Relaxed structures from a DFT study of Cl at the coincidence interface of Ru(0001) with β-Si3N4(0001)

They can include metastable forms and reference structures, such as a clean host or a free molecule. Learned potentials proposed many of the starting structures, and made any amorphous part.

A periodic cell (ClN96Ru149Si72), relaxed in r2SCAN with the first 67 atoms held:
318
Lattice="13.5215 0 0 -6.7608 11.71 0 0 0 24.551" pbc="T T T"
Ru 2.24 0.791 0.638
Ru 4.955 5.45 0.638
Ru -3.128 5.488 0.618
Ru -0.438 5.472 0.638
Ru 6.314 7.772 0.618
Ru -3.189 10.163 0.618
Ru 4.944 0.763 0.735
Ru -0.457 0.888 0.662
Ru -1.814 3.144 0.735
Ru 6.22 3.066 0.662
Ru 9.002 3.11 0.68
Ru 7.588 5.405 0.707
Ru -1.715 7.775 0.707
Ru 0.995 7.759 0.662
Ru 3.627 7.806 0.735
Ru -0.434 10.147 0.68
Ru -5.877 10.243 0.707
Ru 4.95 10.166 0.68
Ru 7.614 0.785 0.839
Ru 10.392 0.82 0.839
Ru 3.578 3.05 0.823
Ru 0.849 3.183 0.823
Ru 2.329 5.48 0.823
Ru -4.508 7.808 0.788
Ru 2.273 10.108 0.839
N 11.282 1.07 21.818
N 2.063 1.39 21.819
N 6.953 1.432 21.818
N 4.525 4.998 21.819
N 0.169 5.326 21.819
N 8.827 5.316 21.804
N -2.257 8.893 21.804
N 2.044 9.211 21.818
N 6.948 9.215 21.804
Si 9.543 3.704 21.879
Si -1.563 5.524 21.944
Si 5.563 6.399 21.944
Si 5.194 9.401 21.879
Si -1.219 10.318 21.879
Si -4.003 11.5 21.944
N 4.497 0.027 22.009
Si 5.221 1.648 21.953
Si -1.186 2.462 21.953
N -2.228 3.9 22.009
Si 2.723 7.603 21.953
N 4.488 7.787 22.009
N 9.013 0.001 23.216
Si 10.805 0.17 23.215
Si 7.971 1.469 23.215
N 8.974 2.833 23.203
N 2.252 3.904 23.213
Si 8.375 6.158 23.232
N -4.508 7.808 23.184
Si -2.761 8.08 23.232
Si 7.904 9.185 23.232
Si 1.502 10.075 23.215
N -0.181 10.261 23.203
N 4.724 10.329 23.203
Si 1.597 2.174 23.281
Si 4.079 4.202 23.281
Si 1.082 5.337 23.281
N -0.166 2.264 23.372
N 4.882 2.631 23.372
N -2.109 6.414 23.38
N 6.606 6.427 23.38
N 2.041 6.818 23.372
N -4.501 10.583 23.38
Ru 10.341 3.925 2.736
Ru 4.987 8.607 2.737
Ru -1.803 10.905 2.737
Ru 0.916 1.547 2.778
Ru 3.598 1.514 2.806
Ru 6.291 1.575 2.788
Ru 11.736 1.585 2.789
Ru -0.494 3.945 2.805
Ru 2.254 3.91 2.818
Ru 4.968 3.932 2.777
Ru 7.652 3.896 2.761
Ru -1.826 6.244 2.844
Ru 9.012 6.21 2.767
Ru 0.878 6.251 2.779
Ru 3.657 6.27 2.807
Ru 6.314 6.278 2.84
Ru -3.117 8.613 2.757
Ru -0.434 8.593 2.764
Ru 2.258 8.573 2.786
Ru 7.629 8.619 2.756
Ru -4.486 10.923 2.845
Ru 6.303 10.952 2.762
Ru 8.995 1.592 2.865
Ru 0.896 10.909 2.863
Ru 3.633 10.946 2.861
Ru -0.452 0.796 4.923
Ru 2.25 0.79 4.909
Ru 4.963 0.785 4.933
Ru 7.647 0.792 4.935
Ru 10.37 0.807 4.929
Ru 0.888 3.129 4.922
Ru 3.616 3.128 4.925
Ru 6.308 3.131 4.921
Ru 11.71 3.132 4.933
Ru 9.013 3.156 4.937
Ru -0.451 5.481 4.905
Ru 2.252 5.49 4.923
Ru 4.959 5.474 4.908
Ru 7.666 5.469 4.905
Ru 10.354 5.468 4.921
Ru -4.507 7.82 4.914
Ru -1.803 7.831 4.916
Ru 0.902 7.819 4.925
Ru 3.611 7.828 4.931
Ru 6.307 7.834 4.925
Ru 2.262 10.149 4.931
Ru 4.974 10.147 4.919
Ru -3.14 10.157 4.922
Ru -0.469 10.152 4.925
Ru 7.652 10.157 4.908
Ru 2.256 3.925 7.044
Ru 0.902 1.59 7.084
Ru 3.616 1.603 7.087
Ru 6.317 1.607 7.09
Ru 9.022 1.59 7.096
Ru 11.738 1.57 7.087
Ru -0.433 3.909 7.096
Ru 4.954 3.919 7.085
Ru 7.671 3.922 7.063
Ru 10.375 3.902 7.058
Ru -1.793 6.273 7.067
Ru 0.908 6.265 7.085
Ru 3.586 6.26 7.081
Ru 6.31 6.269 7.064
Ru 9.018 6.277 7.06
Ru -3.168 8.608 7.057
Ru -0.45 8.616 7.07
Ru 2.238 8.605 7.082
Ru 4.943 8.61 7.073
Ru 7.68 8.594 7.059
Ru -4.51 10.949 7.078
Ru 3.604 10.947 7.08
Ru 6.311 10.942 7.058
Ru -1.786 10.968 7.068
Ru 0.901 10.958 7.086
Ru 2.252 0.833 9.149
Ru 10.346 5.449 9.106
Ru 4.926 5.465 9.146
Ru 7.725 5.452 9.119
Ru 6.304 7.834 9.14
Ru -3.13 10.193 9.14
Ru -0.424 0.779 9.233
Ru 7.668 0.831 9.217
Ru 10.376 0.797 9.203
Ru 4.978 0.891 9.212
Ru -1.74 3.109 9.21
Ru 6.339 3.199 9.24
Ru 9.017 3.158 9.24
Ru -0.428 5.481 9.157
Ru 0.871 7.832 9.236
Ru 3.544 7.803 9.203
Ru -1.819 7.877 9.152
Ru 7.623 10.131 9.153
Ru -0.436 10.183 9.206
Ru 2.244 10.176 9.217
Ru 4.947 10.182 9.196
Ru 0.909 3.116 9.261
Ru 3.634 3.159 9.263
Ru 2.223 5.509 9.263
Ru -4.501 7.8 9.271
Ru -1.854 6.262 11.112
Ru 6.327 6.265 11.082
Ru -4.508 10.925 11.101
Ru 10.509 3.903 11.229
Ru 4.889 8.522 11.223
Ru -1.845 11.101 11.231
Ru 9.057 1.539 11.276
Ru 11.726 1.468 11.267
Ru 6.474 1.728 11.3
Ru 2.266 3.931 11.258
Ru -0.502 8.583 11.305
Ru 2.138 8.694 11.282
Ru 7.501 8.684 11.324
Ru -3.007 8.777 11.317
Ru 6.378 10.925 11.29
Ru 0.94 11.026 11.264
Ru 3.556 10.973 11.255
Ru 0.971 1.528 11.357
Ru 3.554 1.672 11.38
Ru -0.339 3.919 11.386
Ru 4.957 4.004 11.353
Ru 7.762 4.082 11.419
Ru 3.564 6.202 11.357
Ru 0.792 6.255 11.351
Cl 9.124 6.977 11.624
N 2.106 1.365 13.227
N 4.508 5 13.221
N 0.159 5.273 13.22
N 11.314 1.185 13.317
N 6.84 1.382 13.333
Si 5.127 1.54 13.325
Si -1.2 2.58 13.332
N 8.444 4.984 13.315
Si -1.573 5.553 13.283
Si 5.621 6.354 13.279
Si 2.849 7.522 13.324
N -2.169 8.77 13.254
N 2.132 9.074 13.324
N 6.993 9.327 13.261
Si 5.293 9.501 13.327
Si -1.153 10.15 13.314
Si -4.042 11.425 13.291
Si 9.391 3.596 13.359
N 11.141 3.945 13.368
N 4.619 7.851 13.353
N -2.241 11.56 13.36
N 2.256 3.878 14.523
Si 10.763 0.231 14.627
Si 1.574 2.269 14.622
Si 3.993 4.09 14.621
Si 1.204 5.274 14.622
Si 8.242 6.079 14.621
N 9 7.715 14.559
Si -2.771 7.933 14.648
Si 1.594 10.026 14.629
N 2.255 11.658 14.552
Si 7.927 1.334 14.652
N -0.171 2.494 14.727
N 4.674 2.47 14.726
N -2.043 6.36 14.741
N 6.536 6.371 14.746
N 2.269 6.671 14.725
Si 7.998 9.176 14.653
N -0.158 10.206 14.711
N 4.739 10.338 14.714
N -4.504 10.595 14.745
N 9.015 2.699 14.77
N 11.28 1.025 16.115
N 2.021 1.4 16.098
N 6.968 1.389 16.128
Si 5.218 1.597 16.145
Si -1.201 2.445 16.145
Si 9.509 3.659 16.14
N 11.271 3.866 16.123
N 4.506 4.919 16.098
N 0.228 5.317 16.098
N 8.772 5.269 16.101
Si -1.534 5.482 16.146
Si 5.529 6.363 16.145
Si 2.742 7.588 16.144
N 4.494 7.796 16.115
N -2.255 8.816 16.091
N 2.033 9.198 16.118
N 6.985 9.214 16.101
Si 5.225 9.413 16.124
Si -1.207 10.246 16.117
Si -4.007 11.496 16.143
N -2.248 11.684 16.111
Si 10.774 0.174 17.54
Si 7.967 1.4 17.55
Si 1.54 2.265 17.538
N 2.252 3.882 17.522
Si 4.009 4.074 17.539
Si 1.211 5.309 17.541
Si 8.294 6.162 17.523
N 9.013 7.78 17.516
Si -2.752 7.97 17.532
Si 7.973 9.211 17.536
Si 1.54 10.069 17.537
N 2.254 11.687 17.531
N -0.217 2.439 17.583
N 4.739 2.464 17.581
N 9.001 2.834 17.58
N 6.531 6.342 17.576
N -2.016 6.36 17.577
N 2.239 6.746 17.585
N -0.223 10.238 17.553
N 4.745 10.273 17.557
N -4.52 10.655 17.583
N 11.288 1.022 18.98
N 2.018 1.408 18.985
N 6.978 1.435 18.989
Si 5.218 1.607 19.029
Si -1.208 2.463 19.026
Si 9.512 3.701 18.999
N 11.27 3.891 19.034
N 4.519 4.927 18.981
N 0.222 5.335 18.985
N 8.774 5.311 18.971
Si -1.538 5.506 19.025
Si 5.548 6.365 19.021
Si 2.747 7.601 19.027
N 4.505 7.79 19.03
N -2.242 8.828 18.966
N 2.012 9.21 18.983
N 6.983 9.238 18.973
Si 5.22 9.407 18.993
Si -1.215 10.271 18.988
Si -4.012 11.509 19.023
N -2.257 11.699 19.029
Si 10.777 0.175 20.409
Si 7.976 1.43 20.412
Si 1.538 2.28 20.416
N 9.017 2.859 20.429
N 2.253 3.898 20.442
Si 4.011 4.089 20.419
Si 1.209 5.325 20.419
Si 8.296 6.189 20.395
N 9.014 7.801 20.418
Si -2.753 7.987 20.399
Si 7.976 9.228 20.4
Si 1.527 10.087 20.406
N -0.232 10.274 20.419
N 4.732 10.268 20.419
N 2.253 11.704 20.44
N -0.217 2.456 20.47
N 4.735 2.48 20.47
N -2.03 6.376 20.466
N 6.539 6.367 20.466
N 2.239 6.756 20.474
N -4.513 10.66 20.47

A periodic cell (ClN96Ru149Si72), relaxed in r2SCAN with the first 67 atoms held:
318
Lattice="13.5215 0 0 -6.7608 11.71 0 0 0 24.551" pbc="T T T"
Ru 2.24 0.791 0.638
Ru 4.955 5.45 0.638
Ru -3.128 5.488 0.618
Ru -0.438 5.472 0.638
Ru 6.314 7.772 0.618
Ru -3.189 10.163 0.618
Ru 4.944 0.763 0.735
Ru -0.457 0.888 0.662
Ru -1.814 3.144 0.735
Ru 6.22 3.066 0.662
Ru 9.002 3.11 0.68
Ru 7.588 5.405 0.707
Ru -1.715 7.775 0.707
Ru 0.995 7.759 0.662
Ru 3.627 7.806 0.735
Ru -0.434 10.147 0.68
Ru -5.877 10.243 0.707
Ru 4.95 10.166 0.68
Ru 7.614 0.785 0.839
Ru 10.392 0.82 0.839
Ru 3.578 3.05 0.823
Ru 0.849 3.183 0.823
Ru 2.329 5.48 0.823
Ru -4.508 7.808 0.788
Ru 2.273 10.108 0.839
N 11.282 1.07 21.818
N 2.063 1.39 21.819
N 6.953 1.432 21.818
N 4.525 4.998 21.819
N 0.169 5.326 21.819
N 8.827 5.316 21.804
N -2.257 8.893 21.804
N 2.044 9.211 21.818
N 6.948 9.215 21.804
Si 9.543 3.704 21.879
Si -1.563 5.524 21.944
Si 5.563 6.399 21.944
Si 5.194 9.401 21.879
Si -1.219 10.318 21.879
Si -4.003 11.5 21.944
N 4.497 0.027 22.009
Si 5.221 1.648 21.953
Si -1.186 2.462 21.953
N -2.228 3.9 22.009
Si 2.723 7.603 21.953
N 4.488 7.787 22.009
N 9.013 0.001 23.216
Si 10.805 0.17 23.215
Si 7.971 1.469 23.215
N 8.974 2.833 23.203
N 2.252 3.904 23.213
Si 8.375 6.158 23.232
N -4.508 7.808 23.184
Si -2.761 8.08 23.232
Si 7.904 9.185 23.232
Si 1.502 10.075 23.215
N -0.181 10.261 23.203
N 4.724 10.329 23.203
Si 1.597 2.174 23.281
Si 4.079 4.202 23.281
Si 1.082 5.337 23.281
N -0.166 2.264 23.372
N 4.882 2.631 23.372
N -2.109 6.414 23.38
N 6.606 6.427 23.38
N 2.041 6.818 23.372
N -4.501 10.583 23.38
Ru 10.345 3.923 2.735
Ru 4.989 8.606 2.735
Ru -1.799 10.903 2.738
Ru 0.921 1.544 2.776
Ru 3.601 1.511 2.809
Ru 6.295 1.572 2.79
Ru 11.738 1.578 2.795
Ru -0.489 3.944 2.805
Ru 2.258 3.906 2.82
Ru 4.973 3.927 2.78
Ru 7.655 3.891 2.766
Ru -1.82 6.239 2.84
Ru 0.884 6.248 2.78
Ru 9.016 6.204 2.758
Ru 3.662 6.266 2.808
Ru 6.318 6.273 2.844
Ru -3.111 8.611 2.756
Ru -0.427 8.591 2.761
Ru 2.263 8.569 2.786
Ru 7.628 8.615 2.757
Ru -4.482 10.919 2.841
Ru 6.304 10.949 2.765
Ru 8.998 1.585 2.862
Ru 0.9 10.905 2.863
Ru 3.638 10.94 2.864
Ru -0.444 0.788 4.928
Ru 2.26 0.781 4.913
Ru 4.971 0.778 4.936
Ru 7.654 0.784 4.938
Ru 10.374 0.8 4.935
Ru -1.806 3.129 4.933
Ru 0.897 3.123 4.928
Ru 3.625 3.119 4.93
Ru 6.319 3.122 4.933
Ru 9.024 3.146 4.93
Ru -0.443 5.477 4.906
Ru 2.263 5.483 4.925
Ru 4.971 5.465 4.912
Ru 7.674 5.46 4.906
Ru 10.364 5.461 4.915
Ru -4.499 7.812 4.901
Ru -1.79 7.821 4.9
Ru 0.912 7.812 4.925
Ru 3.619 7.818 4.936
Ru 6.31 7.82 4.926
Ru -0.461 10.146 4.924
Ru 2.268 10.138 4.933
Ru 4.981 10.136 4.93
Ru -5.861 10.151 4.902
Ru -3.134 10.152 4.92
Ru 2.268 3.911 7.049
Ru 9.032 6.267 7.041
Ru -3.154 8.593 7.039
Ru 7.69 8.579 7.042
Ru 0.923 1.58 7.077
Ru 3.626 1.586 7.097
Ru 6.338 1.586 7.101
Ru 9.03 1.574 7.093
Ru 11.748 1.559 7.088
Ru -0.415 3.905 7.072
Ru 4.971 3.902 7.093
Ru 7.69 3.901 7.081
Ru 10.379 3.902 7.062
Ru 3.605 6.242 7.097
Ru 6.331 6.242 7.084
Ru -1.787 6.265 7.076
Ru 0.925 6.253 7.089
Ru -0.436 8.605 7.062
Ru 2.251 8.583 7.086
Ru 4.958 8.594 7.071
Ru -4.497 10.93 7.081
Ru 0.913 10.942 7.093
Ru 3.62 10.917 7.075
Ru 6.323 10.919 7.059
Ru -1.776 10.954 7.073
Ru -3.153 5.492 9.137
Ru -1.808 7.88 9.145
Ru -3.128 10.142 9.147
Ru 7.64 10.09 9.145
Ru -0.393 0.756 9.214
Ru 2.262 0.813 9.158
Ru 7.708 0.811 9.241
Ru 10.364 0.77 9.178
Ru 4.99 0.859 9.221
Ru -1.728 3.134 9.153
Ru 9.05 3.111 9.242
Ru 4.955 5.448 9.166
Ru -0.412 5.469 9.159
Ru 7.747 5.458 9.156
Ru -4.485 7.811 9.223
Ru 0.88 7.809 9.242
Ru 3.555 7.776 9.215
Ru 6.342 7.81 9.152
Ru 2.259 10.137 9.209
Ru 4.965 10.136 9.21
Ru -0.425 10.168 9.212
Ru 0.903 3.104 9.273
Ru 3.651 3.141 9.264
Ru 6.351 3.162 9.257
Ru 2.241 5.483 9.261
Cl 11.866 0.907 11.08
Ru -1.818 6.301 11.108
Ru 6.372 6.255 11.117
Ru -4.494 10.879 11.104
Ru 10.539 3.955 11.187
Ru 4.923 8.447 11.218
Ru -1.848 11.041 11.225
Ru 6.498 1.64 11.306
Ru 2.268 3.9 11.261
Ru 9.074 6.188 11.305
Ru -3.099 8.646 11.307
Ru -0.524 8.578 11.316
Ru 2.142 8.648 11.287
Ru 7.638 8.557 11.292
Ru 3.536 10.868 11.311
Ru 0.964 10.964 11.266
Ru 1.038 1.536 11.37
Ru 9.077 1.559 11.364
Ru 3.576 1.657 11.383
Ru -0.328 3.938 11.373
Ru 4.983 3.983 11.359
Ru 7.721 4.013 11.354
Ru 0.834 6.218 11.367
Ru 3.563 6.16 11.38
Ru 6.463 10.769 11.431
N 2.107 1.387 13.231
N 4.493 5.021 13.222
N 8.656 5.248 13.202
N 0.136 5.298 13.227
N -2.18 8.763 13.231
N 6.975 9.395 13.206
N 6.799 1.377 13.337
Si 5.095 1.542 13.33
Si -1.292 2.562 13.288
Si 9.371 3.666 13.302
N 11.117 3.982 13.325
Si -1.598 5.586 13.282
Si 5.614 6.376 13.281
Si 2.849 7.548 13.332
N 2.147 9.117 13.33
Si 5.25 9.543 13.322
Si -1.174 10.148 13.317
Si -4.057 11.443 13.282
N 11.063 1.319 13.394
N 4.622 7.878 13.359
N -2.263 11.556 13.357
N 2.227 3.895 14.52
Si 7.89 1.387 14.649
Si 1.527 2.287 14.613
Si 3.966 4.106 14.619
Si 1.183 5.298 14.621
Si 8.263 6.184 14.62
N 8.984 7.796 14.558
Si -2.782 7.964 14.64
Si 7.971 9.243 14.627
Si 1.573 10.058 14.64
N 2.202 11.698 14.6
Si 10.703 0.283 14.663
N -0.227 2.475 14.696
N 4.651 2.486 14.725
N 8.878 2.842 14.728
N -2.069 6.384 14.744
N 6.541 6.37 14.739
N 2.254 6.695 14.726
N -0.182 10.206 14.712
N 4.72 10.385 14.718
N -4.53 10.642 14.74
N 1.995 1.427 16.092
N 6.945 1.418 16.132
Si 5.199 1.619 16.148
Si -1.235 2.457 16.133
Si 9.473 3.709 16.119
N 11.24 3.886 16.103
N 4.491 4.936 16.095
N 0.208 5.334 16.098
N 8.768 5.331 16.085
Si -1.556 5.498 16.142
Si 5.522 6.377 16.14
Si 2.73 7.609 16.145
N 4.486 7.814 16.108
N -2.271 8.839 16.09
N 2.021 9.219 16.121
N 6.966 9.245 16.083
Si 5.205 9.442 16.12
Si -1.226 10.267 16.12
Si -4.026 11.53 16.14
N -2.266 11.707 16.11
N 11.24 1.048 16.157
Si 7.951 1.421 17.547
Si 1.518 2.285 17.534
N 2.237 3.9 17.52
Si 3.994 4.09 17.539
Si 1.196 5.326 17.538
Si 8.283 6.19 17.522
N 8.999 7.806 17.515
Si -2.765 7.988 17.53
Si 7.958 9.234 17.523
Si 1.525 10.086 17.543
Si 10.754 0.186 17.563
N -0.238 2.459 17.574
N 4.72 2.48 17.586
N 8.976 2.866 17.56
N -2.03 6.376 17.578
N 6.519 6.358 17.573
N 2.228 6.761 17.583
N -0.238 10.255 17.553
N 4.728 10.285 17.564
N -4.536 10.677 17.576
N 2.235 11.704 17.55
N 4.493 0 19.029
N 11.278 1.033 18.996
N 2.004 1.421 18.979
N 6.968 1.45 18.99
Si 5.208 1.618 19.029
Si -1.218 2.474 19.024
Si 9.502 3.714 18.989
N 11.26 3.903 19.029
N 4.511 4.937 18.982
N 0.213 5.348 18.985
N 8.767 5.326 18.963
Si -1.548 5.517 19.022
Si 5.539 6.375 19.021
Si 2.738 7.61 19.027
N 4.497 7.798 19.03
N -2.251 8.839 18.967
N 2.002 9.218 18.983
N 6.975 9.25 18.967
Si 5.212 9.415 18.993
Si -1.225 10.283 18.99
Si -4.024 11.522 19.019
Si 10.771 0.178 20.416
Si 7.972 1.437 20.409
Si 1.533 2.285 20.416
N 9.012 2.867 20.422
N 2.248 3.903 20.442
Si 4.006 4.094 20.419
Si 1.204 5.33 20.417
Si 8.292 6.194 20.395
N 9.009 7.806 20.418
Si -2.758 7.991 20.398
Si 7.971 9.234 20.395
Si 1.522 10.092 20.408
N -0.237 10.28 20.418
N 4.727 10.27 20.423
N 2.248 11.708 20.446
N -0.221 2.463 20.468
N 4.729 2.485 20.474
N -2.035 6.381 20.468
N 6.535 6.372 20.464
N 2.235 6.761 20.473
N -4.518 10.666 20.466

A slab (ClN96Ru150Si72), relaxed in r2SCAN with the first 67 atoms held:
319
Lattice="13.5215 0 0 -6.7608 11.71 0 0 0 35.77" pbc="T T F"
N 11.282 1.07 15.294
N 2.063 1.39 15.295
N 6.953 1.432 15.294
N 4.525 4.998 15.295
N 0.169 5.326 15.295
N 8.827 5.316 15.28
N -2.257 8.893 15.28
N 2.044 9.211 15.294
N 6.948 9.215 15.28
Si 5.221 1.648 15.429
Si -1.186 2.462 15.429
Si 9.543 3.704 15.356
Si -1.563 5.524 15.421
Si 5.563 6.399 15.421
Si 2.723 7.604 15.429
Si 5.194 9.401 15.356
Si -1.219 10.318 15.356
Si -4.003 11.5 15.421
N 4.496 0.027 15.486
N -2.228 3.9 15.486
N 4.488 7.787 15.486
N 9.013 0.001 16.692
Si 10.805 0.17 16.692
Si 7.971 1.469 16.692
N 8.974 2.833 16.679
N 2.252 3.904 16.69
Si 8.375 6.158 16.708
N -4.508 7.808 16.66
Si -2.761 8.08 16.708
Si 7.904 9.185 16.708
Si 1.502 10.075 16.692
N -0.181 10.261 16.679
N 4.724 10.329 16.679
Si 1.597 2.174 16.758
N -0.166 2.264 16.848
N 4.882 2.631 16.848
Si 4.079 4.202 16.758
Si 1.082 5.337 16.758
N 2.041 6.818 16.848
N -2.109 6.414 16.856
N 6.606 6.427 16.856
N -4.501 10.583 16.856
Ru -3.128 5.488 18.645
Ru 6.313 7.772 18.645
Ru -3.189 10.163 18.645
Ru 2.24 0.791 18.666
Ru -0.457 0.888 18.69
Ru 6.22 3.066 18.69
Ru 9.002 3.11 18.708
Ru 4.955 5.45 18.666
Ru 7.588 5.405 18.734
Ru -0.438 5.472 18.666
Ru -1.716 7.775 18.734
Ru 0.995 7.76 18.69
Ru -0.434 10.147 18.708
Ru -5.877 10.243 18.734
Ru 4.95 10.166 18.708
Ru 4.944 0.763 18.763
Ru 3.578 3.05 18.85
Ru -1.814 3.144 18.763
Ru 0.849 3.183 18.85
Ru 2.329 5.48 18.85
Ru -4.508 7.808 18.815
Ru 3.627 7.806 18.763
Ru 7.614 0.785 18.866
Ru 10.392 0.82 18.866
Ru 2.272 10.108 18.866
Cl 4.745 10.344 4.899
N -2.246 3.948 6.501
N 4.513 7.806 6.531
N -2.264 11.707 6.509
Si 5.352 9.438 6.616
N 11.185 1.166 6.745
N 2.057 1.434 6.719
N 6.963 1.409 6.71
N 4.536 4.961 6.728
N 0.226 5.323 6.714
N 8.813 5.344 6.704
N -2.262 8.863 6.704
N 1.999 9.198 6.723
N 6.978 9.229 6.727
Si 2.795 0.03 6.944
Si 5.38 1.448 6.948
Si 12.088 2.462 6.947
Si 9.576 3.955 6.933
Si -1.357 5.384 6.939
Si 2.844 7.852 6.942
Si -1.442 10.22 6.937
Si 5.309 6.352 6.959
Si 10.763 0.18 8.039
Si 7.979 1.423 8.048
Si 7.962 9.212 8.047
Si 1.546 2.306 8.06
N 9.046 2.865 8.146
N 2.264 3.91 8.096
Si 4.016 4.098 8.06
Si 1.235 5.338 8.059
Si 8.293 6.204 8.051
N -4.499 7.802 8.094
Si -2.759 7.995 8.054
Si 1.537 10.096 8.051
N 4.731 10.274 8.075
N 2.246 11.709 8.088
N 4.695 2.437 8.167
N -0.227 2.533 8.163
N -2.051 6.354 8.163
N 6.529 6.428 8.169
N 2.311 6.753 8.164
N -0.245 10.333 8.152
N -4.46 10.65 8.165
Si 5.255 9.442 9.521
N 4.505 0.004 9.576
N 11.292 1.007 9.575
N 1.981 1.431 9.585
N 7.005 1.477 9.578
Si 5.248 1.623 9.626
Si -1.224 2.447 9.617
Si 9.49 3.739 9.605
N -2.254 3.906 9.564
N 4.54 4.911 9.591
N 8.743 5.334 9.575
N 0.249 5.381 9.583
Si -1.507 5.525 9.62
Si 5.54 6.37 9.622
Si 2.741 7.641 9.62
N 4.506 7.814 9.567
N -2.226 8.813 9.575
N 1.98 9.234 9.58
N 7.009 9.278 9.57
Si -1.222 10.262 9.611
Si -4.032 11.543 9.62
N 9.017 0.002 11.036
Si 10.779 0.174 10.993
Si 7.98 1.429 11.002
Si 1.532 2.295 11.011
N 9.012 2.869 11.035
N 2.254 3.906 11.042
Si 4.011 4.091 11.013
Si 1.22 5.337 11.011
Si 8.293 6.201 10.998
N -4.507 7.81 11.021
Si -2.755 7.99 10.998
Si 7.973 9.239 10.992
Si 1.538 10.1 11.003
N -0.227 10.28 11.037
N 4.742 10.273 10.998
N -0.229 2.471 11.055
N 4.737 2.475 11.06
N -2.022 6.377 11.054
N 6.533 6.376 11.059
N 2.253 6.772 11.058
N -4.511 10.677 11.056
N 8.772 5.328 12.448
N -2.237 8.839 12.448
N 6.985 9.26 12.444
Si 5.222 9.421 12.439
N 4.503 0.004 12.516
N 11.292 1.026 12.453
N 2.009 1.423 12.465
N 6.985 1.456 12.457
Si 5.224 1.619 12.5
Si -1.213 2.472 12.496
Si 9.513 3.721 12.465
N -2.251 3.906 12.513
N 4.525 4.936 12.468
N 0.225 5.358 12.465
Si -1.535 5.519 12.495
Si 5.545 6.381 12.495
Si 2.75 7.62 12.497
N 4.506 7.805 12.513
N 2.008 9.226 12.457
Si -1.217 10.285 12.467
Si -4.014 11.527 12.495
N 9.015 0.001 13.934
Si 10.78 0.176 13.872
Si 7.979 1.438 13.876
Si 1.534 2.288 13.889
N 9.02 2.868 13.902
N 2.252 3.905 13.941
Si 4.011 4.092 13.889
Si 1.212 5.335 13.889
Si 8.294 6.198 13.867
N -2.031 6.38 13.949
N -4.509 7.809 13.91
Si -2.755 7.991 13.867
Si 7.974 9.237 13.864
Si 1.527 10.095 13.876
N -0.232 10.284 13.903
N 4.734 10.269 13.893
N -4.511 10.668 13.949
N -0.22 2.465 13.951
N 4.736 2.484 13.953
N 6.539 6.377 13.95
N 2.242 6.766 13.952
Ru 0.914 1.537 20.807
Ru 3.59 1.502 20.829
Ru 6.285 1.565 20.815
Ru 11.734 1.575 20.816
Ru -0.495 3.941 20.828
Ru 4.968 3.924 20.807
Ru 7.649 3.887 20.797
Ru 10.339 3.919 20.77
Ru 0.873 6.241 20.806
Ru 9.009 6.202 20.791
Ru 3.66 6.26 20.828
Ru -3.117 8.603 20.791
Ru -0.434 8.583 20.797
Ru 2.259 8.561 20.817
Ru 4.985 8.6 20.77
Ru 7.626 8.609 20.791
Ru -1.806 10.895 20.768
Ru 6.304 10.944 20.795
Ru 8.99 1.579 20.888
Ru 2.252 3.901 20.855
Ru -1.829 6.234 20.871
Ru 6.312 6.27 20.871
Ru -4.489 10.911 20.869
Ru 0.894 10.896 20.888
Ru 3.635 10.936 20.889
Ru 2.248 0.772 22.945
Ru 0.883 3.116 22.949
Ru 3.618 3.109 22.948
Ru -0.456 5.47 22.944
Ru 2.256 5.481 22.947
Ru 4.964 5.464 22.944
Ru 7.664 5.46 22.939
Ru 10.349 5.458 22.947
Ru -1.802 7.809 22.94
Ru 6.312 7.823 22.947
Ru -3.144 10.138 22.947
Ru 7.657 10.147 22.94
Ru 4.962 0.762 22.965
Ru 7.645 0.775 22.958
Ru 10.369 0.795 22.958
Ru 13.066 0.782 22.955
Ru 6.306 3.116 22.954
Ru 9.012 3.143 22.954
Ru 11.701 3.126 22.965
Ru 0.906 7.807 22.954
Ru 3.616 7.817 22.965
Ru 9.013 7.805 22.959
Ru -0.471 10.136 22.954
Ru 2.265 10.139 22.957
Ru 4.976 10.139 22.954
Ru 0.903 1.559 25.111
Ru 3.602 1.557 25.11
Ru 6.306 1.56 25.115
Ru 9.012 1.558 25.114
Ru 11.722 1.558 25.116
Ru -0.45 3.901 25.109
Ru 2.253 3.899 25.088
Ru 4.954 3.901 25.111
Ru 7.659 3.901 25.107
Ru 10.362 3.903 25.112
Ru -1.807 6.241 25.116
Ru 0.899 6.237 25.112
Ru 3.606 6.238 25.11
Ru 6.31 6.244 25.115
Ru 9.011 6.24 25.104
Ru -3.154 8.581 25.102
Ru -0.453 8.581 25.107
Ru 2.251 8.577 25.115
Ru 4.961 8.585 25.113
Ru 7.662 8.585 25.103
Ru -4.507 10.921 25.117
Ru -1.805 10.92 25.113
Ru 0.901 10.922 25.116
Ru 3.605 10.925 25.116
Ru 6.312 10.925 25.109
Ru 2.253 0.775 27.237
Ru 7.661 0.774 27.241
Ru 10.365 0.774 27.241
Ru 13.073 0.775 27.248
Ru 0.9 3.117 27.241
Ru 3.604 3.115 27.241
Ru 6.308 3.118 27.248
Ru 9.011 3.118 27.241
Ru -0.452 5.457 27.237
Ru 2.253 5.458 27.24
Ru 4.957 5.458 27.236
Ru 7.662 5.46 27.24
Ru 10.363 5.46 27.242
Ru -1.806 7.801 27.24
Ru 0.899 7.798 27.249
Ru 6.311 7.801 27.242
Ru -3.157 10.139 27.243
Ru -0.452 10.14 27.241
Ru 2.253 10.142 27.242
Ru 4.959 10.143 27.242
Ru 7.662 10.14 27.24
Ru 4.956 0.773 27.25
Ru 11.717 3.118 27.251
Ru 3.607 7.8 27.251
Ru 9.013 7.8 27.253
Ru 0.9 1.558 29.289
Ru 3.605 1.553 29.288
Ru 6.31 1.556 29.288
Ru 9.013 1.554 29.289
Ru 11.719 1.553 29.288
Ru -0.452 3.896 29.288
Ru 2.254 3.896 29.281
Ru 4.954 3.894 29.288
Ru 7.662 3.897 29.287
Ru 10.364 3.898 29.288
Ru -1.803 6.238 29.294
Ru 0.904 6.237 29.288
Ru 3.605 6.239 29.288
Ru 6.308 6.238 29.293
Ru 9.013 6.238 29.29
Ru -3.156 8.58 29.291
Ru -0.453 8.581 29.288
Ru 2.251 8.578 29.288
Ru 4.96 8.581 29.289
Ru 7.661 8.58 29.29
Ru -4.509 10.924 29.294
Ru -1.805 10.92 29.288
Ru 0.901 10.923 29.289
Ru 3.604 10.923 29.289
Ru 6.31 10.92 29.288
